Relaxed structures: Ima2 Sr2In2O5(100) on P4mm PbTiO3(210)

2 cells of Sr2In2O5(100) on 2 of PbTiO3(210), with [011] along [001]; the film is strained by +4.4% and −2.2% in the plane and −0.6% along its normal. The learned potential PET-MAD placed the film on the substrate, for up to three pairs of terminations. DFT then relaxed up to 6 Å on each side of the interface, with the rest of the substrate held and the rest of the film rigid, and the same atoms of each slab alone.

The interface (24 In, 126 O, 22 Pb, 24 Sr and 22 Ti atoms), relaxed in r2SCAN+rVV10:
218
Lattice="8.2659 0 0 0 8.7102 0 0 0 56" pbc="T T F"
O 2.487 1.316 6.653
O 6.62 1.316 6.653
Pb 0.225 5.2 7.059
Pb 4.358 5.2 7.059
O 0.367 2.899 7.699
O 4.5 2.899 7.699
O 2.536 7.063 7.663
O 6.669 7.063 7.663
Pb 3.989 0.124 7.847
Pb 8.121 0.124 7.847
Ti 2.187 2.605 7.818
Ti 6.32 2.605 7.818
O 2.481 4.507 8.165
O 6.614 4.507 8.165
O 0.429 6.029 9.237
O 4.562 6.029 9.237
Ti 2.269 6.264 9.273
Ti 6.402 6.264 9.273
O 2.516 1.748 9.402
O 6.649 1.748 9.402
O 2.512 7.815 10.307
O 6.644 7.815 10.307
Pb 0.052 3.524 10.386
Pb 4.185 3.524 10.386
Ti 2.203 0.833 11.11
Ti 6.336 0.833 11.11
O 2.556 5.167 11.074
O 6.689 5.167 11.074
O 0.447 0.874 11.154
O 4.58 0.874 11.154
O 2.542 2.613 11.975
O 6.676 2.613 11.975
Pb 0.016 6.968 11.975
Pb 4.149 6.968 11.975
O 2.542 0 12.846
O 6.676 0 12.846
O 0.443 4.355 12.846
Ti 2.231 4.355 12.846
O 4.576 4.355 12.846
Ti 6.364 4.355 12.846
Pb 0.016 1.742 13.717
Pb 4.149 1.742 13.717
O 2.542 6.097 13.717
O 6.676 6.097 13.717
O 2.542 3.484 14.588
O 6.676 3.484 14.588
O 0.443 7.839 14.588
Ti 2.231 7.839 14.588
O 4.576 7.839 14.588
Ti 6.364 7.839 14.588
O 2.542 0.871 15.459
O 6.676 0.871 15.459
Pb 0.016 5.226 15.459
Pb 4.149 5.226 15.459
O 0.443 2.613 16.33
Ti 2.231 2.613 16.33
O 4.576 2.613 16.33
Ti 6.364 2.613 16.33
O 2.542 6.968 16.33
O 6.676 6.968 16.33
Pb 0.016 0 17.201
Pb 4.149 0 17.201
O 2.542 4.355 17.201
O 6.676 4.355 17.201
O 2.542 1.742 18.072
O 6.676 1.742 18.072
O 0.443 6.097 18.072
Ti 2.231 6.097 18.072
O 4.576 6.097 18.072
Ti 6.364 6.097 18.072
Pb 0.016 3.484 18.944
Pb 4.149 3.484 18.944
O 2.542 7.839 18.944
O 6.676 7.839 18.944
O 0.443 0.871 19.814
Ti 2.231 0.871 19.814
O 4.576 0.871 19.814
Ti 6.364 0.871 19.814
O 2.542 5.226 19.814
O 6.676 5.226 19.814
O 2.55 2.616 20.716
O 6.675 2.62 20.695
Pb 0.031 6.965 20.655
Pb 4.124 6.955 20.682
O 2.493 0.027 21.544
O 6.765 0.024 21.538
O 0.451 4.301 21.539
Ti 6.343 4.399 21.544
Ti 2.219 4.405 21.591
O 4.574 4.393 21.551
Pb 0.073 1.749 22.318
O 6.76 6.116 22.342
Pb 4.12 1.743 22.39
O 2.411 6.128 22.37
O 4.544 7.899 23.092
O 6.585 3.482 23.333
Ti 6.314 7.85 23.27
O 2.386 3.474 23.421
Ti 2.368 7.835 23.353
O 0.507 7.866 23.65
O 2.633 0.856 24.144
Pb 0.08 5.49 24.237
O 6.558 0.743 24.273
Pb 4.473 5.312 24.533
O 6.342 6.793 24.838
Ti 6.383 2.595 24.908
O 2.883 6.977 24.929
Ti 2.183 2.558 24.991
O 0.343 2.178 25.066
O 4.546 2.399 25.265
In 0.241 0.036 25.719
Sr 4.433 8.695 25.939
O 6.678 3.787 26.242
O 2.201 3.875 26.34
O 0.537 6.714 26.267
O 1.954 0.816 26.841
O 4.388 5.71 26.828
In 2.371 6.11 26.894
O 6.824 0.313 27.036
Sr 6.722 6.322 27.204
Sr 0.181 2.69 27.63
Sr 4.375 3.14 27.616
O 4.308 0.548 28.839
In 2.203 0.408 28.96
O 0.115 4.782 28.988
O 2.285 6.823 28.96
In 6.419 0.39 29.174
O 6.377 2.615 29.203
O 2.217 2.593 29.418
In 2.183 4.705 29.559
O 6.411 6.891 29.616
O 0.209 0.512 29.654
O 4.267 4.628 29.733
In 6.361 4.739 29.654
Sr 0.358 7.036 30.911
Sr 4.263 7.131 30.879
Sr 4.387 2.342 30.975
Sr 0.124 2.583 31.056
O 5.846 0.476 31.547
O 1.713 4.831 31.547
O 6.527 4.183 31.557
O 2.394 8.538 31.557
In 6.819 0.239 33.312
In 2.186 0.815 33.313
O 0.207 1.555 33.312
O 3.369 2.58 33.312
In 2.686 4.594 33.312
In 6.319 5.17 33.313
O 4.34 5.91 33.312
O 7.502 6.935 33.312
O 5.839 0.474 35.072
O 6.525 4.176 35.065
O 1.706 4.829 35.072
O 2.393 8.532 35.065
Sr 4.476 2.484 35.573
Sr 0.147 2.692 35.554
Sr 0.343 6.839 35.573
Sr 4.28 7.047 35.554
O 0.151 0.369 36.942
O 4.284 4.725 36.942
O 2.267 2.501 37.024
O 6.4 6.856 37.024
In 2.228 0.339 37.245
In 6.362 4.694 37.245
In 6.362 0.34 37.253
In 2.229 4.695 37.253
O 6.394 2.501 37.474
O 2.261 6.856 37.474
O 4.284 0.363 37.557
O 0.151 4.718 37.557
Sr 0.337 2.482 38.926
Sr 4.275 2.687 38.944
Sr 4.47 6.838 38.926
Sr 0.142 7.042 38.944
O 1.713 0.476 39.423
O 2.394 4.183 39.433
O 5.846 4.831 39.423
O 6.527 8.538 39.433
In 2.686 0.239 41.188
In 6.319 0.815 41.189
O 4.34 1.555 41.188
O 7.502 2.58 41.188
In 6.819 4.594 41.188
In 2.186 5.17 41.189
O 0.207 5.91 41.188
O 3.369 6.935 41.188
O 1.706 0.474 42.948
O 2.393 4.176 42.941
O 5.839 4.829 42.948
O 6.525 8.532 42.941
Sr 0.343 2.484 43.449
Sr 4.28 2.692 43.43
Sr 4.476 6.839 43.449
Sr 0.147 7.047 43.43
O 4.296 0.282 44.79
O 6.357 2.506 44.808
O 0.163 4.637 44.79
O 2.224 6.861 44.808
In 6.359 0.39 45.047
In 2.226 4.745 45.047
In 2.233 0.387 45.19
In 6.366 4.743 45.19
O 0.124 0.521 45.428
O 2.321 2.579 45.35
O 4.257 4.876 45.428
O 6.453 6.934 45.35
Sr 0.098 2.781 46.723
Sr 4.231 7.137 46.723
Sr 4.531 2.679 46.991
Sr 0.398 7.034 46.991
O 6.493 4.137 47.195
O 2.36 8.492 47.195
O 5.804 0.59 47.342
O 1.671 4.945 47.342
In 6.678 0.107 49.039
In 2.545 4.463 49.039
O 3.771 3.044 49.368
O 7.904 7.399 49.368

The strained slab of Ima2 Sr2In2O5(100) alone (24 In, 60 O and 24 Sr atoms), relaxed in r2SCAN+rVV10:
108
Lattice="8.2659 0 0 0 8.7102 0 0 0 38.4" pbc="T T F"
O 3.944 6.969 7.521
O 0.395 6.867 7.818
Sr 4.064 0.445 7.872
Sr 6.218 6.538 8.195
O 6.489 0.468 8.496
In 2.286 6.328 8.478
O 1.865 1.137 8.616
In 0.208 8.674 8.718
O 6.181 4.358 8.79
O 2.252 4.337 8.873
Sr 0.031 3.173 9.053
Sr 4.264 3.117 9.409
O 4.222 0.7 10.316
O 2.257 7.018 10.547
O 0.125 0.375 10.843
In 6.242 0.48 10.831
O 0.106 4.807 10.831
In 2.241 0.577 10.927
O 6.413 2.584 10.907
In 6.31 4.841 10.941
O 6.266 7.017 10.921
In 2.175 4.746 11.037
O 4.241 4.754 11.285
O 2.259 2.618 11.38
Sr 0.225 6.945 12.345
Sr 4.195 7.097 12.425
Sr 0.052 2.811 12.583
Sr 4.489 2.637 12.682
O 5.777 0.608 13.054
O 6.458 4.315 13.063
O 1.644 4.963 13.054
O 2.325 8.67 13.063
In 6.75 0.371 14.818
In 2.117 0.947 14.819
O 0.138 1.687 14.818
O 3.3 2.712 14.818
In 2.617 4.726 14.818
In 6.25 5.302 14.819
O 4.271 6.042 14.818
O 7.433 7.067 14.818
O 5.77 0.606 16.579
O 6.456 4.308 16.571
O 1.637 4.961 16.579
O 2.324 8.664 16.571
Sr 4.407 2.616 17.079
Sr 0.078 2.824 17.06
Sr 0.274 6.971 17.079
Sr 4.211 7.179 17.06
O 0.082 0.501 18.449
O 4.215 4.856 18.449
O 2.198 2.633 18.53
O 6.331 6.988 18.53
In 2.159 0.471 18.751
In 6.293 0.471 18.759
In 2.16 4.827 18.759
In 6.293 4.826 18.751
O 6.325 2.633 18.98
O 2.192 6.988 18.98
O 4.215 0.494 19.064
O 0.082 4.85 19.064
Sr 0.268 2.614 20.432
Sr 4.401 6.969 20.432
Sr 4.206 2.819 20.45
Sr 0.073 7.174 20.45
O 1.644 0.608 20.93
O 2.325 4.315 20.939
O 5.777 4.963 20.93
O 6.458 8.67 20.939
In 2.617 0.371 22.694
In 6.25 0.947 22.695
O 4.271 1.687 22.694
O 7.433 2.712 22.694
In 6.75 4.726 22.694
In 2.117 5.302 22.695
O 0.138 6.042 22.694
O 3.3 7.067 22.694
O 2.324 4.308 24.447
O 6.456 8.664 24.447
O 1.637 0.606 24.454
O 5.77 4.961 24.454
Sr 4.211 2.824 24.936
Sr 0.078 7.179 24.936
Sr 0.274 2.616 24.955
Sr 4.407 6.971 24.955
O 4.227 0.414 26.296
O 6.288 2.637 26.314
O 0.094 4.769 26.296
O 2.155 6.993 26.314
In 6.29 0.522 26.553
In 2.157 4.877 26.553
In 2.164 0.519 26.696
In 6.297 4.874 26.696
O 0.055 0.653 26.934
O 2.252 2.711 26.857
O 4.188 5.008 26.934
O 6.384 7.066 26.857
Sr 0.029 2.913 28.229
Sr 4.162 7.269 28.229
Sr 4.462 2.811 28.497
Sr 0.329 7.166 28.497
O 6.424 4.269 28.701
O 2.291 8.624 28.701
O 5.735 0.722 28.848
O 1.602 5.077 28.848
In 6.609 0.239 30.546
In 2.476 4.595 30.546
O 3.702 3.176 30.874
O 7.835 7.531 30.874

The interface (24 In, 126 O, 22 Pb, 24 Sr and 22 Ti atoms), relaxed in r2SCAN+rVV10:
218
Lattice="8.2659 0 0 0 8.7102 0 0 0 57.6" pbc="T T F"
O 0.549 2.516 7.148
O 4.681 2.516 7.148
O 2.388 7.176 7.54
O 6.521 7.176 7.54
Ti 2.258 2.722 7.605
Ti 6.391 2.722 7.605
Pb 0.102 8.415 8.192
Pb 4.235 8.415 8.192
O 2.443 4.346 8.278
O 6.576 4.346 8.278
O 2.506 1.66 9.025
O 6.639 1.66 9.025
Ti 2.212 6.16 8.984
Ti 6.345 6.16 8.984
O 0.398 6.185 9.184
O 4.53 6.185 9.184
Pb 0.036 3.622 10.136
Pb 4.169 3.622 10.136
O 2.563 7.834 10.078
O 6.696 7.834 10.078
O 0.466 0.871 10.841
O 4.599 0.871 10.841
Ti 2.231 0.823 10.881
Ti 6.364 0.823 10.881
O 2.557 5.187 10.899
O 6.69 5.187 10.899
O 2.568 2.607 11.717
O 6.701 2.607 11.717
Pb 0.001 6.95 11.708
Pb 4.134 6.95 11.708
O 2.542 0 12.619
O 6.676 0 12.619
O 0.443 4.355 12.619
Ti 2.231 4.355 12.619
O 4.576 4.355 12.619
Ti 6.364 4.355 12.619
Pb 0.016 1.742 13.49
Pb 4.149 1.742 13.49
O 2.542 6.097 13.49
O 6.676 6.097 13.49
O 2.542 3.484 14.361
O 6.676 3.484 14.361
O 0.443 7.839 14.361
Ti 2.231 7.839 14.361
O 4.576 7.839 14.361
Ti 6.364 7.839 14.361
O 2.542 0.871 15.232
O 6.676 0.871 15.232
Pb 0.016 5.226 15.232
Pb 4.149 5.226 15.232
O 0.443 2.613 16.103
Ti 2.231 2.613 16.103
O 4.576 2.613 16.103
Ti 6.364 2.613 16.103
O 2.542 6.968 16.103
O 6.676 6.968 16.103
Pb 0.016 0 16.974
Pb 4.149 0 16.974
O 2.542 4.355 16.974
O 6.676 4.355 16.974
O 2.542 1.742 17.845
O 6.676 1.742 17.845
O 0.443 6.097 17.845
Ti 2.231 6.097 17.845
O 4.576 6.097 17.845
Ti 6.364 6.097 17.845
Pb 0.016 3.484 18.716
Pb 4.149 3.484 18.716
O 2.542 7.839 18.716
O 6.676 7.839 18.716
O 0.443 0.871 19.587
Ti 2.231 0.871 19.587
O 4.576 0.871 19.587
Ti 6.364 0.871 19.587
O 2.542 5.226 19.587
O 6.676 5.226 19.587
O 2.536 2.626 20.45
O 6.678 2.618 20.379
Pb 4.135 6.965 20.495
Pb 8.258 6.979 20.465
O 6.716 0.04 21.343
O 4.586 4.326 21.315
Ti 6.362 4.297 21.309
O 0.461 4.398 21.322
Ti 2.248 4.403 21.309
O 2.473 0.033 21.378
Pb 4.196 1.658 22.09
O 2.545 6.115 22.142
Pb 0.065 1.653 22.184
O 6.594 6.08 22.323
O 6.73 3.318 22.931
O 4.551 8.008 22.936
O 2.514 3.506 23.118
Ti 2.221 7.793 23.143
O 0.451 7.657 23.181
Ti 6.31 7.872 23.154
Pb 0.011 5.184 23.805
O 6.913 0.84 23.946
Pb 4.536 5.196 24.024
O 2.39 0.814 24.164
O 4.568 2.208 24.65
Ti 2.509 2.659 24.708
Ti 6.306 2.454 24.768
O 2.803 6.827 24.764
O 6.068 7.247 24.968
O 6.452 4.317 25.216
O 0.853 2.996 25.361
Pb 3.977 8.385 25.841
O 3.389 3.955 25.925
Pb 7.67 8.241 26.191
O 0.255 5.99 26.402
O 6.756 2.037 26.595
In 2.259 5.517 26.588
In 7.818 4.023 26.778
O 2.993 7.175 27.576
Sr 4.873 2.542 28.127
O 1.44 4.097 28.182
O 6.564 7.909 28.234
O 6.594 4.385 28.409
Sr 0.309 1.834 28.795
Sr 4.838 6.264 28.784
Sr 0.206 6.301 28.9
O 6.43 1.838 30.123
O 4.414 4.087 30.105
O 0.411 8.518 30.13
O 2.519 1.778 30.289
In 2.321 4.008 30.286
O 2.297 6.183 30.36
In 6.544 8.383 30.397
In 6.576 4.026 30.526
In 2.462 8.315 30.48
O 4.484 8.114 30.708
O 6.712 6.203 30.78
O 0.334 3.729 30.896
Sr 4.588 1.853 31.928
Sr 4.43 5.952 32.124
Sr 0.338 1.573 32.17
Sr 0.576 6.094 32.206
O 6.675 0.136 32.6
O 5.995 3.843 32.59
O 2.542 4.491 32.6
O 1.862 8.198 32.59
O 3.518 1.739 34.355
O 0.355 2.764 34.355
In 2.334 3.504 34.356
In 6.967 4.08 34.355
O 7.651 6.094 34.355
O 4.488 7.119 34.355
In 6.467 7.859 34.356
In 2.834 8.435 34.355
O 6.674 0.142 36.108
O 5.987 3.845 36.115
O 2.541 4.498 36.108
O 1.855 8.2 36.115
Sr 0.295 1.627 36.597
Sr 4.624 1.835 36.616
Sr 4.428 5.982 36.597
Sr 0.491 6.19 36.616
O 0.299 3.95 37.986
O 4.432 8.305 37.986
O 2.415 1.818 38.067
O 6.548 6.173 38.067
In 2.377 3.98 38.288
In 6.51 3.979 38.296
In 2.377 8.335 38.296
In 6.51 8.335 38.288
O 6.542 1.817 38.517
O 2.409 6.173 38.517
O 4.432 3.956 38.6
O 0.299 8.311 38.6
Sr 4.423 1.632 39.987
Sr 0.485 1.837 39.969
Sr 0.29 5.987 39.987
Sr 4.618 6.192 39.969
O 2.542 0.136 40.476
O 1.862 3.843 40.466
O 6.675 4.491 40.476
O 5.995 8.198 40.466
O 7.651 1.739 42.231
O 4.488 2.764 42.231
In 6.467 3.504 42.232
In 2.834 4.08 42.231
O 3.518 6.094 42.231
O 0.355 7.119 42.231
In 2.334 7.859 42.232
In 6.967 8.435 42.231
O 2.541 0.142 43.984
O 1.855 3.845 43.991
O 6.674 4.498 43.984
O 5.987 8.2 43.991
Sr 4.428 1.627 44.473
Sr 0.491 1.835 44.492
Sr 0.295 5.982 44.473
Sr 4.624 6.19 44.492
O 4.444 4.037 45.833
O 0.311 8.392 45.833
O 6.505 1.813 45.851
O 2.372 6.168 45.851
In 6.508 3.929 46.09
In 2.375 8.284 46.09
In 2.381 3.931 46.233
In 6.514 8.287 46.233
O 2.469 1.74 46.394
O 6.602 6.095 46.394
O 0.273 3.798 46.471
O 4.406 8.153 46.471
Sr 0.246 1.537 47.766
Sr 4.379 5.893 47.766
Sr 4.679 1.64 48.034
Sr 0.546 5.995 48.034
O 6.642 0.181 48.238
O 2.509 4.537 48.238
O 5.953 3.729 48.385
O 1.82 8.084 48.385
In 6.826 4.212 50.082
In 2.693 8.567 50.082
O 3.92 1.275 50.411
O 8.053 5.63 50.411
